Relaxed structures from a DFT study of Ti on Zr's site in a stack of monoclinic ZrO2(010) between TiN(001) electrodes with 5.5 more O per nm²

They can include metastable forms and reference structures, such as a clean host or a free molecule. Learned potentials proposed many of the starting structures, and made any amorphous part.

A periodic cell (N60O124Ti61Zr55), relaxed in r2SCAN:
300
Lattice="10.6607 0 0 3.6445 10.1684 0 0.5174 -0.2549 30.6042" pbc="T T T"
Ti 5.833 7.708 0.007
N 11.243 2.26 0.118
N 11.957 6.404 0.143
Ti 9.872 6.659 0.058
N 6.12 9.85 0.109
N 8.933 0.423 0.198
N 4.836 1.318 0.152
N 7.212 3.041 0.164
N 3.051 3.897 0.198
N 5.408 5.627 0.194
N 7.842 7.243 0.233
N 3.677 8.143 0.195
N 10.225 8.949 0.229
N 9.567 4.698 0.252
Ti 11.322 2.157 2.139
N 0.362 0.088 2.23
Ti 8.975 0.501 2.201
N 6.881 0.925 2.202
Ti 4.796 1.351 2.184
N 2.733 1.768 2.204
N 9.26 2.594 2.207
Ti 7.204 3.025 2.222
N 5.117 3.471 2.176
Ti 3.036 3.838 2.228
N 11.654 4.294 2.176
N 7.498 5.147 2.229
N 3.366 6.027 2.19
N 9.901 6.825 2.219
N 5.76 7.725 2.199
Ti 3.684 8.195 2.217
N 12.278 8.543 2.201
N 8.147 9.392 2.169
Ti 6.055 9.889 2.179
Ti 9.581 4.674 2.259
Ti 5.42 5.587 2.262
Ti 11.972 6.419 2.252
Ti 7.835 7.257 2.275
Ti 10.227 8.984 2.267
N 4.806 1.344 4.322
Ti 2.737 1.756 4.336
N 11.338 2.187 4.325
Ti 9.275 2.599 4.347
N 7.2 3.037 4.332
Ti 5.117 3.456 4.334
N 3.055 3.883 4.333
Ti 11.665 4.279 4.311
N 5.438 5.593 4.343
Ti 3.369 6.015 4.312
N 11.966 6.417 4.338
Ti 9.897 6.833 4.349
Ti 5.75 7.728 4.324
N 10.207 8.967 4.35
Ti 8.137 9.406 4.293
N 6.067 9.828 4.326
Ti 0.35 0.096 4.378
N 8.948 0.502 4.353
Ti 6.884 0.924 4.351
N 9.586 4.714 4.354
Ti 7.506 5.143 4.351
N 7.824 7.275 4.36
N 3.684 8.138 4.35
Ti 12.28 8.559 4.363
Ti 7.226 3.029 6.432
Ti 9.598 4.68 6.448
Ti 5.425 5.624 6.433
Ti 11.988 6.397 6.431
Ti 7.808 7.31 6.444
Ti 10.174 8.987 6.444
N 0.334 0.085 6.514
Ti 8.941 0.542 6.471
N 6.879 0.924 6.492
Ti 4.797 1.31 6.452
N 2.749 1.764 6.45
Ti 11.343 2.206 6.497
N 9.278 2.605 6.489
N 5.139 3.469 6.456
Ti 3.047 3.888 6.454
N 11.662 4.301 6.5
N 7.515 5.159 6.47
N 3.371 6.014 6.489
N 9.892 6.832 6.494
N 5.744 7.719 6.494
Ti 3.689 8.114 6.458
N 12.271 8.56 6.503
N 8.129 9.396 6.451
Ti 6.075 9.825 6.491
N 4.854 1.423 8.421
N 3.121 3.856 8.443
N 5.466 5.577 8.434
N 11.957 6.47 8.429
N 5.955 9.838 8.446
N 11.385 2.171 8.482
N 7.218 3.035 8.521
N 9.569 4.689 8.475
N 7.852 7.277 8.521
N 10.176 8.949 8.481
N 8.916 0.559 8.607
Ti 5.15 3.483 8.589
N 3.66 8.117 8.589
Ti 0.307 0.156 8.748
Ti 6.886 0.979 8.7
Ti 7.46 5.17 8.738
Ti 9.93 6.728 8.661
Ti 12.239 8.504 8.69
Ti 5.703 7.753 8.806
Ti 3.338 6.003 8.929
Ti 2.892 1.63 9.038
Ti 11.755 4.25 8.977
Ti 9.313 2.704 9.067
Ti 8.278 9.188 9.083
O 3.707 0.387 10.294
O 2.087 5.167 10.347
O 5.09 3.402 10.542
O 10.655 3.566 10.487
O 10.138 6.263 10.527
O 6.088 8.124 10.535
O 10.726 0.554 10.639
O 6.782 0.835 10.61
O 7.466 5.071 10.558
O 4.318 6.121 10.597
O 12 8.6 10.58
O 2.462 2.513 10.675
O 8.917 8.618 10.776
O 8.545 2.533 10.957
Zr 8.776 0.295 11.51
Zr 3.536 4.421 11.564
Zr 9.133 4.657 11.584
Zr 6.416 2.531 11.88
Zr 11.54 2.168 11.973
Zr 10.589 7.613 11.992
Zr 7.845 9.817 12.018
Zr 5.238 7.22 12.142
O 4.9 1.32 12.837
O 9.097 6.289 12.863
O 10.052 1.106 12.999
O 3.659 6.074 12.95
O 2.179 0.96 13.108
O 2.271 3.582 13.077
O 10.346 3.641 13.114
O 4.995 3.718 13.138
O 7.672 3.727 13.121
O 4.157 8.598 13.147
O 12.055 8.888 13.058
O 7.477 1.13 13.159
O 6.741 8.601 13.181
O 11.641 6.342 13.318
O 9.401 8.838 13.256
O 6.389 6.18 13.419
Zr 13.312 7.419 14.094
Zr 3.594 2.311 14.162
Zr 8.927 2.344 14.203
Zr 8.04 7.317 14.25
Zr 11.575 4.653 14.59
Zr 5.345 9.638 14.583
Zr 6.217 4.566 14.655
Zr 10.754 9.723 14.652
O 3.442 0.586 15.289
O 8.727 0.666 15.423
O 2.525 5.745 15.399
O 7.878 5.687 15.452
O 2.145 3.222 15.691
O 4.775 3.221 15.684
O 7.464 3.189 15.738
O 10.151 3.262 15.677
O 3.908 8.306 15.671
O 9.268 8.295 15.732
O 11.918 8.337 15.721
O 6.57 8.308 15.752
O 0.776 0.646 15.971
O 6.063 0.662 15.988
O 10.576 5.727 16.027
O 5.214 5.703 16.078
Zr 3.533 4.624 16.77
Zr 8.913 4.598 16.82
Zr 8.035 9.688 16.77
Zr 13.388 9.669 16.801
Zr 6.189 2.315 17.237
Zr 11.534 2.32 17.203
Zr 5.327 7.428 17.238
Zr 10.696 7.415 17.236
O 4.475 1.232 17.929
O 9.834 1.244 17.936
O 9.01 6.303 17.984
O 3.568 6.376 18.022
O 2.297 3.715 18.257
O 4.96 3.713 18.33
O 7.633 3.697 18.29
O 10.312 3.716 18.33
O 12.182 8.725 18.305
O 4.143 8.831 18.285
O 6.8 8.784 18.275
O 9.471 8.799 18.331
O 1.813 1.234 18.647
O 7.155 1.205 18.642
O 6.287 6.313 18.667
O 11.669 6.347 18.707
Zr 3.52 2.31 19.379
Zr 8.863 2.3 19.384
Ti 13.324 7.3 19.356
Zr 8.01 7.392 19.39
Zr 6.233 4.597 19.827
Zr 11.564 4.616 19.821
Zr 5.359 9.665 19.805
Zr 10.733 9.656 19.831
O 3.447 0.595 20.529
O 8.78 0.596 20.536
O 2.643 5.749 20.489
O 7.952 5.67 20.538
O 3.883 8.233 20.768
O 2.127 3.247 20.926
O 4.788 3.199 20.868
O 10.117 3.201 20.862
O 6.583 8.285 20.931
O 9.263 8.277 20.875
O 11.928 8.268 20.931
O 7.456 3.206 20.958
O 0.768 0.57 21.248
O 6.126 0.579 21.271
O 5.295 5.655 21.297
O 10.621 5.662 21.291
Zr 13.372 9.628 21.941
Zr 3.567 4.598 21.984
Zr 8.896 4.579 22.008
Zr 8.03 9.672 21.982
Zr 6.183 2.311 22.424
Zr 11.496 2.314 22.411
Zr 5.335 7.379 22.427
Zr 10.664 7.395 22.416
O 4.484 1.209 23.135
O 3.605 6.298 23.136
O 8.932 6.307 23.142
O 9.798 1.202 23.162
O 2.297 3.711 23.477
O 4.967 3.698 23.535
O 7.648 3.696 23.536
O 10.306 3.7 23.521
O 4.087 8.76 23.485
O 6.759 8.761 23.472
O 9.424 8.773 23.524
O 12.089 8.782 23.46
O 1.819 1.219 23.787
O 7.148 1.251 23.87
O 6.255 6.292 23.91
O 11.62 6.3 23.871
Zr 3.512 2.301 24.566
Zr 8.891 2.303 24.617
Zr 7.966 7.36 24.592
Zr 13.296 7.364 24.577
Zr 5.307 9.716 24.995
Zr 10.671 9.701 24.963
Zr 6.268 4.556 25.089
Zr 11.591 4.61 25.067
O 3.327 0.606 25.722
O 7.907 5.712 25.821
O 8.633 0.688 25.871
O 2.608 5.677 25.868
O 10.204 3.265 26.041
O 3.841 8.297 26.029
O 4.821 3.127 26.069
O 2.18 3.164 26.127
O 9.195 8.277 26.081
O 11.884 8.372 26.082
O 6.486 8.335 26.176
O 5.874 0.532 26.33
O 11.243 0.664 26.296
O 7.515 3.234 26.302
O 10.557 5.825 26.402
O 5.19 5.599 26.456
Zr 7.892 9.649 27.195
Zr 13.312 9.666 27.228
Zr 3.602 4.418 27.268
Zr 9.064 4.657 27.256
Zr 6.207 2.112 27.547
Zr 5.12 7.333 27.514
Zr 11.553 2.249 27.622
Zr 10.58 7.637 27.587
O 4.424 1.129 28.37
O 4.2 8.92 28.454
O 10.028 3.312 28.574
O 2.057 3.784 28.626
O 12.252 8.386 28.635
O 2.074 0.811 28.663
O 7.429 0.97 28.69
O 10.202 0.974 28.685
O 5.277 3.509 28.703
O 3.894 5.991 28.661
O 9.141 8.786 28.664
O 7.772 4.835 28.767
O 10.148 6.164 28.82
O 6.57 7.607 28.792
Ti 0.752 -0.112 29.95
Ti 3.356 1.233 30.042
Ti 9.795 2.403 30.25
Ti 7.386 0.77 30.485
Ti 12.296 4.013 30.515
Ti 7.959 4.89 30.527
Ti 12.675 8.307 30.542
Ti 5.517 3.341 30.575
Ti 3.885 5.9 30.568
Ti 8.809 9.019 30.583

A periodic cell (N60O124Ti61Zr55), relaxed in HSE06:
300
Lattice="10.6607 0 0 3.6445 10.1684 0 0.5174 -0.2549 30.6042" pbc="T T T"
Ti 4.981 3.646 0.001
Ti 5.815 7.697 0.047
Ti 9.865 6.66 0.084
N 6.16 9.849 0.115
N 8.916 0.414 0.205
N 4.845 1.322 0.173
N 11.16 2.319 0.15
N 7.195 3.063 0.193
N 3.038 3.927 0.219
N 5.388 5.639 0.209
N 11.951 6.413 0.166
N 3.664 8.147 0.218
N 10.219 8.943 0.242
N 9.541 4.711 0.271
N 7.843 7.249 0.251
Ti 11.281 2.163 2.146
N 0.36 0.092 2.242
Ti 8.949 0.513 2.206
N 6.865 0.944 2.206
Ti 4.805 1.357 2.192
N 2.725 1.771 2.213
N 9.236 2.615 2.219
N 5.101 3.485 2.183
N 11.64 4.31 2.178
N 7.484 5.163 2.243
N 3.352 6.048 2.193
N 9.896 6.829 2.233
N 5.744 7.739 2.207
Ti 3.672 8.24 2.218
N 12.275 8.55 2.207
N 8.135 9.4 2.173
Ti 6.063 9.923 2.197
Ti 7.209 3.031 2.255
Ti 2.993 3.816 2.261
Ti 9.599 4.681 2.303
Ti 5.378 5.599 2.305
Ti 11.974 6.433 2.283
Ti 7.833 7.265 2.317
Ti 10.211 8.997 2.3
N 8.935 0.512 4.345
N 4.792 1.354 4.328
Ti 2.718 1.762 4.344
N 11.331 2.193 4.321
N 7.18 3.054 4.334
Ti 5.092 3.486 4.329
N 3.05 3.889 4.336
Ti 11.667 4.267 4.317
Ti 7.473 5.171 4.347
Ti 3.379 6.021 4.308
N 11.951 6.425 4.342
Ti 9.871 6.857 4.35
Ti 5.759 7.723 4.32
Ti 8.153 9.398 4.298
N 6.054 9.835 4.332
Ti 0.313 0.117 4.384
Ti 6.891 0.925 4.359
Ti 9.265 2.592 4.356
N 9.57 4.725 4.356
N 5.431 5.607 4.357
N 7.815 7.285 4.376
N 3.671 8.149 4.353
Ti 12.25 8.59 4.364
N 10.2 8.975 4.362
Ti 8.908 0.559 6.446
N 2.739 1.768 6.426
Ti 7.228 3.047 6.404
N 5.131 3.486 6.447
Ti 3.018 3.888 6.423
Ti 9.616 4.689 6.406
Ti 5.393 5.65 6.41
Ti 11.998 6.397 6.403
Ti 7.804 7.317 6.434
Ti 3.682 8.115 6.449
Ti 10.148 8.984 6.432
N 0.31 0.1 6.495
N 6.861 0.943 6.503
Ti 4.794 1.314 6.465
Ti 11.314 2.223 6.465
N 9.261 2.616 6.491
N 11.654 4.305 6.504
N 7.51 5.16 6.467
N 3.361 6.029 6.486
N 9.895 6.826 6.487
N 5.727 7.738 6.506
N 12.27 8.563 6.504
N 8.115 9.409 6.462
Ti 6.085 9.833 6.502
N 4.839 1.495 8.402
N 3.116 3.852 8.417
N 5.446 5.601 8.431
N 11.96 6.461 8.426
N 5.879 9.889 8.435
N 11.357 2.181 8.456
N 7.201 3.051 8.507
N 9.577 4.693 8.459
N 7.877 7.258 8.516
N 10.188 8.922 8.471
N 8.891 0.584 8.582
Ti 5.112 3.524 8.57
N 3.647 8.113 8.564
Ti 0.276 0.217 8.714
Ti 6.904 1.057 8.682
Ti 7.455 5.157 8.716
Ti 9.965 6.644 8.655
Ti 12.239 8.485 8.677
Ti 5.645 7.739 8.786
Ti 11.761 4.223 8.945
Ti 3.329 5.987 8.919
Ti 2.926 1.565 9.049
Ti 9.308 2.725 9.038
Ti 8.365 9.07 9.087
O 3.788 0.282 10.229
O 2.108 5.09 10.327
O 5.084 3.438 10.541
O 10.652 3.554 10.47
O 7.504 5.075 10.524
O 10.175 6.237 10.531
O 6.059 8.095 10.496
O 10.69 0.572 10.61
O 6.772 0.861 10.589
O 4.278 6.15 10.609
O 12 8.619 10.56
O 2.46 2.393 10.655
O 8.973 8.56 10.787
O 8.528 2.55 10.943
Zr 8.758 0.317 11.485
Zr 3.556 4.461 11.584
Zr 9.146 4.648 11.574
Zr 6.413 2.542 11.866
Zr 11.537 2.161 11.953
Zr 10.616 7.594 11.991
Zr 7.913 9.798 11.99
Zr 5.248 7.238 12.138
O 4.875 1.33 12.796
O 9.117 6.292 12.855
O 10.025 1.129 12.956
O 3.692 6.085 12.965
O 2.287 3.585 13.058
O 10.357 3.642 13.111
O 5.008 3.713 13.145
O 7.674 3.723 13.113
O 12.067 8.878 13.051
O 2.136 0.995 13.164
O 7.468 1.133 13.151
O 4.186 8.592 13.171
O 6.773 8.623 13.152
O 11.671 6.339 13.329
O 9.429 8.833 13.251
O 6.401 6.198 13.419
Zr 13.33 7.419 14.105
Zr 3.593 2.308 14.153
Zr 8.929 2.344 14.189
Zr 8.054 7.314 14.236
Zr 11.589 4.651 14.588
Zr 5.372 9.645 14.591
Zr 10.782 9.723 14.645
Zr 6.227 4.575 14.651
O 3.467 0.585 15.287
O 8.75 0.66 15.403
O 2.538 5.74 15.401
O 7.895 5.686 15.437
O 2.15 3.229 15.687
O 4.779 3.229 15.68
O 7.464 3.201 15.735
O 10.152 3.264 15.669
O 3.922 8.31 15.677
O 6.589 8.313 15.748
O 9.284 8.294 15.726
O 11.933 8.343 15.725
O 0.79 0.642 15.976
O 6.086 0.652 15.992
O 10.59 5.718 16.032
O 5.223 5.7 16.085
Zr 3.548 4.622 16.766
Zr 8.926 4.599 16.812
Zr 8.062 9.686 16.764
Zr 13.411 9.667 16.803
Zr 6.2 2.309 17.233
Zr 11.543 2.314 17.199
Zr 5.347 7.43 17.237
Zr 10.709 7.408 17.232
O 4.496 1.226 17.928
O 9.849 1.241 17.933
O 9.027 6.299 17.981
O 3.587 6.38 18.035
O 2.316 3.704 18.253
O 4.978 3.698 18.332
O 7.65 3.683 18.286
O 10.326 3.702 18.327
O 12.209 8.7 18.306
O 4.192 8.849 18.257
O 6.832 8.767 18.272
O 9.499 8.782 18.33
O 1.831 1.238 18.645
O 7.171 1.202 18.64
O 6.304 6.309 18.667
O 11.684 6.333 18.706
Zr 3.53 2.298 19.373
Zr 8.868 2.288 19.377
Ti 13.316 7.26 19.354
Zr 8.021 7.378 19.386
Zr 6.242 4.597 19.828
Zr 11.569 4.603 19.823
Zr 5.37 9.665 19.799
Zr 10.742 9.656 19.833
O 3.45 0.589 20.527
O 8.782 0.588 20.534
O 2.633 5.739 20.497
O 7.95 5.663 20.542
O 3.876 8.237 20.753
O 2.127 3.247 20.927
O 4.786 3.201 20.87
O 10.116 3.198 20.859
O 6.58 8.29 20.933
O 9.259 8.279 20.872
O 11.914 8.278 20.943
O 7.454 3.208 20.96
O 0.769 0.561 21.242
O 6.121 0.574 21.265
O 5.288 5.649 21.291
O 10.614 5.652 21.283
Zr 13.383 9.619 21.932
Zr 3.574 4.586 21.988
Zr 8.901 4.567 22.003
Zr 8.038 9.669 21.978
Zr 6.182 2.298 22.426
Zr 11.5 2.297 22.412
Zr 5.34 7.367 22.425
Zr 10.669 7.38 22.413
O 4.49 1.203 23.136
O 3.618 6.285 23.137
O 8.946 6.289 23.141
O 9.81 1.193 23.155
O 2.304 3.69 23.478
O 4.973 3.677 23.543
O 7.653 3.677 23.538
O 10.313 3.679 23.519
O 4.105 8.743 23.482
O 6.779 8.735 23.474
O 9.443 8.753 23.516
O 12.109 8.757 23.461
O 1.826 1.206 23.791
O 7.161 1.232 23.858
O 6.266 6.279 23.905
O 11.627 6.288 23.875
Zr 3.507 2.289 24.569
Zr 8.891 2.285 24.604
Zr 7.978 7.332 24.58
Zr 13.305 7.345 24.574
Zr 5.327 9.704 25.001
Zr 10.698 9.684 24.954
Zr 6.261 4.554 25.097
Zr 11.58 4.603 25.075
O 3.339 0.591 25.716
O 8.652 0.666 25.849
O 7.901 5.696 25.816
O 2.594 5.666 25.868
O 10.181 3.254 26.039
O 3.857 8.28 26.024
O 4.796 3.13 26.082
O 2.162 3.165 26.136
O 9.226 8.255 26.061
O 11.899 8.36 26.084
O 6.506 8.33 26.198
O 5.901 0.519 26.323
O 11.27 0.645 26.305
O 7.489 3.23 26.319
O 10.545 5.793 26.424
O 5.184 5.593 26.465
Zr 7.951 9.613 27.149
Zr 13.335 9.646 27.205
Zr 3.583 4.43 27.279
Zr 9.044 4.633 27.259
Zr 5.123 7.319 27.536
Zr 6.167 2.111 27.551
Zr 11.544 2.247 27.631
Zr 10.601 7.618 27.6
O 4.417 1.051 28.376
O 4.208 8.925 28.458
O 10.033 3.318 28.585
O 2.05 3.79 28.637
O 12.252 8.404 28.64
O 2.029 0.882 28.734
O 7.382 1.026 28.727
O 10.178 0.954 28.654
O 5.248 3.475 28.728
O 3.895 5.988 28.672
O 9.141 8.742 28.653
O 7.809 4.845 28.802
O 6.53 7.566 28.839
O 10.2 6.179 28.857
Ti 0.671 -0.054 29.896
Ti 3.417 1.16 30.046
Ti 9.784 2.543 30.305
Ti 7.373 0.828 30.503
Ti 12.326 4.024 30.524
Ti 7.93 4.927 30.564
Ti 3.876 5.92 30.598
Ti 12.64 8.315 30.561
Ti 8.817 8.96 30.592

A periodic cell (N60O124Ti61Zr55, net moment 1 μB), relaxed in HSE06:
300
Lattice="10.6607 0 0 3.6445 10.1684 0 0.5174 -0.2549 30.6042" pbc="T T T"
Ti 5.815 7.687 0.042
Ti 9.869 6.662 0.074
N 6.176 9.846 0.113
N 8.909 0.409 0.204
N 4.854 1.317 0.179
N 11.141 2.331 0.158
N 7.198 3.061 0.196
N 3.037 3.919 0.219
N 5.387 5.636 0.211
N 11.952 6.409 0.171
N 3.669 8.123 0.231
N 10.221 8.937 0.243
N 9.537 4.715 0.273
N 7.844 7.248 0.251
Ti 11.277 2.174 2.147
N 0.361 0.082 2.246
Ti 8.943 0.514 2.208
N 6.862 0.944 2.209
Ti 4.81 1.352 2.186
N 2.725 1.763 2.217
N 9.23 2.619 2.227
N 5.103 3.475 2.191
N 11.635 4.311 2.182
N 7.486 5.156 2.245
N 3.348 6.045 2.2
N 9.899 6.823 2.238
N 5.741 7.74 2.213
Ti 3.668 8.237 2.195
N 12.277 8.541 2.213
N 8.131 9.402 2.184
Ti 6.066 9.92 2.183
Ti 7.21 3.033 2.253
Ti 2.991 3.817 2.261
Ti 9.597 4.673 2.3
Ti 5.377 5.597 2.31
Ti 11.972 6.421 2.278
Ti 7.837 7.258 2.318
Ti 10.208 8.993 2.301
N 8.934 0.505 4.342
N 4.791 1.349 4.328
Ti 2.716 1.772 4.347
N 11.329 2.184 4.324
N 7.177 3.048 4.338
Ti 5.084 3.502 4.332
N 3.049 3.882 4.339
Ti 11.67 4.245 4.32
Ti 7.465 5.185 4.348
Ti 3.384 5.994 4.309
N 11.95 6.425 4.342
Ti 5.757 7.704 4.319
Ti 8.155 9.375 4.308
N 6.053 9.832 4.328
Ti 0.312 0.133 4.379
Ti 6.889 0.904 4.359
Ti 9.267 2.565 4.358
N 9.569 4.725 4.358
N 5.429 5.603 4.359
Ti 9.864 6.874 4.351
N 7.811 7.284 4.377
N 3.669 8.143 4.359
Ti 12.245 8.605 4.367
N 10.197 8.972 4.363
Ti 8.91 0.555 6.442
N 2.739 1.759 6.428
Ti 7.227 3.047 6.41
N 5.131 3.479 6.445
Ti 3.017 3.886 6.428
Ti 9.611 4.679 6.413
Ti 5.393 5.642 6.41
Ti 11.99 6.382 6.413
Ti 7.806 7.306 6.438
Ti 10.149 8.98 6.435
N 0.31 0.088 6.483
N 6.857 0.939 6.501
Ti 4.792 1.309 6.477
Ti 11.311 2.225 6.468
N 9.256 2.616 6.486
N 11.649 4.303 6.504
N 7.51 5.151 6.466
N 3.356 6.027 6.482
N 9.893 6.818 6.484
N 5.724 7.734 6.502
Ti 3.675 8.104 6.468
N 12.268 8.555 6.499
N 8.11 9.407 6.457
Ti 6.078 9.827 6.52
N 4.838 1.495 8.403
N 3.111 3.853 8.415
N 5.442 5.596 8.431
N 11.956 6.458 8.428
N 5.868 9.886 8.436
N 11.346 2.173 8.457
N 7.199 3.044 8.506
N 9.574 4.688 8.459
N 7.87 7.247 8.517
N 10.185 8.916 8.473
N 8.888 0.577 8.58
Ti 5.114 3.519 8.587
N 3.643 8.106 8.554
Ti 0.265 0.217 8.744
Ti 6.899 1.044 8.697
Ti 7.454 5.155 8.727
Ti 9.965 6.637 8.679
Ti 12.226 8.492 8.69
Ti 5.646 7.718 8.797
Ti 3.323 5.979 8.93
Ti 11.759 4.207 8.965
Ti 2.921 1.558 9.054
Ti 9.293 2.718 9.056
Ti 8.359 9.06 9.11
O 3.788 0.279 10.229
O 2.109 5.079 10.332
O 5.076 3.44 10.537
O 10.643 3.549 10.472
O 7.505 5.067 10.523
O 10.171 6.232 10.529
O 6.063 8.094 10.491
O 10.688 0.549 10.61
O 6.761 0.852 10.585
O 2.439 2.38 10.636
O 4.271 6.166 10.597
O 11.999 8.613 10.555
O 8.957 8.553 10.787
O 8.523 2.538 10.932
Zr 8.75 0.308 11.508
Zr 3.563 4.476 11.611
Zr 9.142 4.64 11.596
Zr 6.402 2.535 11.882
Zr 11.545 2.156 11.977
Zr 10.613 7.584 12.009
Zr 7.902 9.806 12.008
Zr 5.246 7.248 12.149
O 4.872 1.332 12.802
O 9.114 6.291 12.852
O 10.021 1.128 12.953
O 2.285 3.575 13.043
O 3.697 6.089 12.956
O 12.056 8.882 13.04
O 7.462 1.13 13.143
O 10.354 3.635 13.109
O 5.006 3.714 13.134
O 7.676 3.715 13.1
O 6.762 8.62 13.147
O 2.138 0.984 13.156
O 4.176 8.593 13.175
O 9.419 8.834 13.243
O 11.672 6.338 13.308
O 6.4 6.192 13.402
Zr 13.32 7.424 14.115
Zr 3.584 2.316 14.185
Zr 8.923 2.34 14.207
Zr 8.041 7.315 14.249
Zr 11.583 4.648 14.597
Zr 5.366 9.638 14.612
Zr 6.227 4.573 14.654
Zr 10.765 9.714 14.659
O 3.463 0.581 15.284
O 8.74 0.651 15.395
O 2.539 5.728 15.359
O 7.903 5.67 15.412
O 2.138 3.221 15.673
O 4.786 3.224 15.673
O 7.466 3.191 15.728
O 10.149 3.256 15.664
O 3.912 8.318 15.679
O 6.582 8.306 15.744
O 9.272 8.3 15.715
O 11.927 8.324 15.697
O 0.787 0.641 15.979
O 6.082 0.646 15.998
O 10.581 5.715 16.009
O 5.25 5.698 16.054
Zr 8.925 4.596 16.815
Zr 3.551 4.666 16.788
Zr 8.048 9.676 16.777
Zr 13.395 9.666 16.815
Zr 6.189 2.311 17.235
Zr 11.543 2.313 17.207
Zr 10.7 7.398 17.239
Zr 5.304 7.404 17.26
O 4.485 1.226 17.921
O 9.837 1.249 17.923
O 3.612 6.355 17.93
O 8.994 6.307 17.951
O 2.315 3.692 18.249
O 4.978 3.694 18.336
O 7.646 3.691 18.281
O 10.32 3.701 18.321
O 4.144 8.843 18.3
O 6.802 8.771 18.276
O 9.462 8.784 18.332
O 12.127 8.762 18.258
O 1.826 1.229 18.647
O 7.156 1.223 18.654
O 6.302 6.309 18.68
O 11.644 6.303 18.654
Zr 3.524 2.302 19.374
Zr 8.871 2.3 19.376
Ti 13.294 7.346 19.382
Zr 8.017 7.387 19.382
Zr 6.241 4.601 19.829
Zr 11.593 4.634 19.812
Zr 5.378 9.66 19.811
Zr 10.752 9.661 19.813
O 3.458 0.589 20.528
O 8.792 0.596 20.525
O 7.961 5.666 20.533
O 2.619 5.711 20.556
O 2.133 3.222 20.925
O 4.791 3.207 20.874
O 10.119 3.212 20.861
O 3.98 8.273 20.878
O 6.627 8.291 20.936
O 9.288 8.281 20.869
O 11.944 8.294 20.939
O 7.459 3.215 20.962
O 0.774 0.6 21.236
O 6.13 0.58 21.268
O 5.306 5.655 21.306
O 10.612 5.665 21.283
Zr 13.407 9.638 21.927
Zr 3.565 4.61 21.964
Zr 8.907 4.578 21.988
Zr 8.058 9.673 21.967
Zr 6.184 2.307 22.416
Zr 11.511 2.316 22.397
Zr 5.338 7.395 22.409
Zr 10.683 7.389 22.395
O 4.496 1.205 23.138
O 8.958 6.298 23.14
O 9.82 1.205 23.16
O 3.641 6.293 23.164
O 2.31 3.707 23.482
O 7.663 3.688 23.542
O 10.32 3.692 23.521
O 6.783 8.746 23.478
O 4.109 8.761 23.523
O 9.453 8.759 23.514
O 12.12 8.768 23.461
O 4.99 3.67 23.564
O 1.833 1.221 23.797
O 7.172 1.241 23.857
O 6.281 6.284 23.918
O 11.639 6.301 23.876
Zr 3.519 2.299 24.552
Zr 8.901 2.293 24.586
Zr 7.985 7.332 24.561
Zr 13.32 7.357 24.563
Zr 10.711 9.691 24.933
Zr 5.337 9.717 24.994
Zr 6.266 4.566 25.079
Zr 11.587 4.609 25.052
O 3.35 0.606 25.721
O 7.911 5.706 25.821
O 8.661 0.678 25.852
O 2.598 5.675 25.877
O 10.186 3.261 26.038
O 3.858 8.284 26.044
O 4.795 3.136 26.096
O 2.162 3.175 26.134
O 9.232 8.259 26.059
O 11.904 8.373 26.088
O 6.507 8.344 26.211
O 5.912 0.525 26.319
O 11.275 0.648 26.314
O 7.494 3.242 26.326
O 10.549 5.799 26.424
O 5.19 5.598 26.473
Zr 7.961 9.622 27.122
Zr 9.038 4.638 27.24
Zr 13.335 9.655 27.192
Zr 3.574 4.445 27.255
Zr 6.177 2.123 27.531
Zr 5.125 7.326 27.524
Zr 11.541 2.264 27.609
Zr 10.606 7.612 27.574
O 4.42 1.044 28.382
O 4.205 8.933 28.476
O 10.037 3.331 28.582
O 2.049 3.798 28.638
O 12.251 8.406 28.642
O 2.022 0.909 28.744
O 7.38 1.029 28.728
O 10.174 0.97 28.654
O 5.267 3.465 28.743
O 3.894 5.991 28.675
O 9.141 8.738 28.654
O 7.818 4.85 28.804
O 6.524 7.557 28.847
O 10.211 6.189 28.861
Ti 0.669 -0.025 29.872
Ti 3.442 1.158 30.033
Ti 9.777 2.553 30.287
Ti 7.375 0.825 30.498
Ti 12.326 4.016 30.507
Ti 12.633 8.321 30.538
Ti 5.505 3.392 30.597
Ti 7.934 4.931 30.56
Ti 3.876 5.909 30.581
Ti 8.817 8.945 30.554
